Relaxed structures: Cmcm NbB(010) on Pm-3m LaZn(110)

6 cells of NbB(010) on 3 of LaZn(110), with [100] along [1-11]; the film is strained by −1.7% and −3.6% in the plane and +1.4% along its normal. The learned potential PET-MAD placed the film on the substrate, for up to three pairs of terminations. DFT then relaxed up to 6 Å on each side of the interface, with the rest of the substrate held and the rest of the film rigid, and the same atoms of each slab alone.

The interface (36 B, 15 La, 36 Nb and 15 Zn atoms), relaxed in r2SCAN+rVV10:
102
Lattice="3.7364 5.2841 0 -7.4728 5.2841 0 0 0 38.4" pbc="T T F"
La -3.737 5.269 7.163
La -0.001 5.269 7.163
La -3.737 10.553 7.163
Zn -1.864 2.626 7.295
Zn -5.6 7.91 7.295
Zn -1.864 7.91 7.295
Zn -5.599 5.289 9.672
Zn -1.863 5.289 9.672
Zn 1.873 5.289 9.672
La -3.735 2.642 9.845
La 0.002 2.642 9.845
La -3.735 7.926 9.845
La 0 0 12.398
Zn -1.868 2.642 12.398
Zn 1.868 2.642 12.398
La -3.736 5.284 12.398
La 0 5.284 12.398
Zn -1.868 7.926 12.398
Zn -1.857 5.279 14.788
La -0.008 2.452 15.03
Zn 1.649 5.232 15.03
Zn -5.338 5.354 15.041
La -3.67 8.129 15.013
La -3.719 2.644 15.306
La -7.438 5.276 17.412
La -0.472 4.513 17.484
La -3.203 6.066 17.482
Zn -2.442 1.867 18.143
Zn -5.571 7.926 18.124
Zn -1.213 8.698 18.148
Nb -0.269 2.206 19.86
Nb -2.777 3.946 19.891
Nb 1.601 4.858 19.872
Nb -5.258 5.71 19.873
Nb -0.88 6.621 19.892
Nb -3.389 8.36 19.862
B -2.447 1.766 20.749
B -4.945 3.517 20.748
B -0.584 4.403 20.68
B -7.433 5.283 20.684
B -3.072 6.163 20.68
B -5.564 7.926 20.74
B -1.195 0.881 21.646
B 0.66 3.526 21.636
B -6.197 4.401 21.646
B -1.828 5.283 21.634
B -4.316 7.041 21.637
B -3.696 2.641 21.672
Nb -1.509 3.087 22.471
Nb -4.008 4.848 22.471
Nb 0.352 5.718 22.472
Nb -6.502 6.599 22.469
Nb -2.147 7.479 22.471
Nb -4.626 9.252 22.469
Nb -1.204 0.88 24.347
Nb -3.695 2.641 24.345
Nb 0.665 3.521 24.345
Nb -6.186 4.402 24.347
Nb -1.827 5.283 24.347
Nb -4.319 7.045 24.345
B -1.516 3.081 25.12
B -4.007 4.843 25.12
B 0.352 5.723 25.12
B -6.497 6.604 25.12
B -2.138 7.485 25.12
B -4.629 9.246 25.12
B -0.27 2.201 26.127
B -2.761 3.962 26.127
B 1.598 4.843 26.127
B -5.252 5.723 26.127
B -0.893 6.604 26.127
B -3.384 8.366 26.127
Nb -2.45 1.761 26.913
Nb -4.941 3.522 26.913
Nb -0.582 4.403 26.913
Nb -7.432 5.284 26.913
Nb -3.073 6.164 26.913
Nb -5.564 7.926 26.913
Nb -0.27 2.2 28.749
Nb -2.76 3.962 28.749
Nb 1.599 4.842 28.749
Nb -5.251 5.723 28.749
Nb -0.892 6.604 28.749
Nb -3.383 8.365 28.749
B -2.45 1.761 29.541
B -4.941 3.522 29.541
B -0.582 4.403 29.541
B -7.432 5.283 29.541
B -3.073 6.164 29.541
B -5.564 7.926 29.541
B -1.205 0.879 30.492
B -3.696 2.64 30.492
B 0.663 3.521 30.492
B -6.187 4.401 30.492
B -1.828 5.282 30.492
B -4.319 7.043 30.492
Nb -1.516 3.083 31.293
Nb -4.007 4.844 31.293
Nb 0.352 5.725 31.293
Nb -6.498 6.606 31.293
Nb -2.139 7.486 31.293
Nb -4.63 9.248 31.293

The strained slab of Cmcm NbB(010) alone (36 B and 36 Nb atoms), relaxed in r2SCAN+rVV10:
72
Lattice="3.7364 5.2841 0 -7.4728 5.2841 0 0 0 25.6" pbc="T T F"
Nb -0.25 2.191 7.062
Nb -2.741 3.952 7.062
Nb 1.619 4.835 7.062
Nb -5.231 5.714 7.063
Nb -0.871 6.595 7.062
Nb -3.363 8.356 7.063
B -2.429 1.751 7.892
B -4.92 3.513 7.891
B -0.561 4.393 7.89
B -7.411 5.274 7.891
B -3.052 6.154 7.891
B -5.542 7.916 7.891
B -1.183 0.87 8.802
B -3.674 2.632 8.802
B 0.685 3.513 8.801
B -6.165 4.393 8.802
B -1.806 5.274 8.801
B -4.297 7.035 8.802
Nb -1.495 3.072 9.634
Nb -3.986 4.834 9.634
Nb 0.373 5.714 9.634
Nb -6.477 6.595 9.634
Nb -2.118 7.476 9.634
Nb -4.608 9.237 9.634
Nb -1.183 0.871 11.526
Nb -3.674 2.632 11.526
Nb 0.685 3.513 11.526
Nb -6.165 4.393 11.526
Nb -1.806 5.274 11.526
Nb -4.297 7.035 11.526
B -1.495 3.072 12.297
B -3.986 4.833 12.297
B 0.374 5.714 12.297
B -6.476 6.595 12.297
B -2.117 7.476 12.297
B -4.608 9.237 12.297
B -0.249 2.192 13.305
B -2.74 3.953 13.305
B 1.619 4.834 13.305
B -5.231 5.714 13.305
B -0.872 6.595 13.305
B -3.363 8.356 13.305
Nb -2.429 1.752 14.091
Nb -4.92 3.513 14.091
Nb -0.561 4.394 14.091
Nb -7.411 5.274 14.091
Nb -3.052 6.155 14.091
Nb -5.543 7.916 14.091
Nb -0.248 2.191 15.927
Nb -2.739 3.953 15.927
Nb 1.62 4.833 15.927
Nb -5.23 5.714 15.927
Nb -0.871 6.595 15.927
Nb -3.362 8.356 15.927
B -2.429 1.751 16.718
B -4.92 3.513 16.718
B -0.561 4.394 16.718
B -7.411 5.274 16.718
B -3.052 6.155 16.718
B -5.543 7.916 16.718
B -1.184 0.87 17.67
B -3.675 2.631 17.67
B 0.684 3.511 17.67
B -6.166 4.392 17.67
B -1.807 5.273 17.67
B -4.298 7.034 17.67
Nb -1.495 3.074 18.47
Nb -3.986 4.835 18.47
Nb 0.373 5.716 18.47
Nb -6.477 6.596 18.47
Nb -2.118 7.477 18.47
Nb -4.609 9.239 18.47
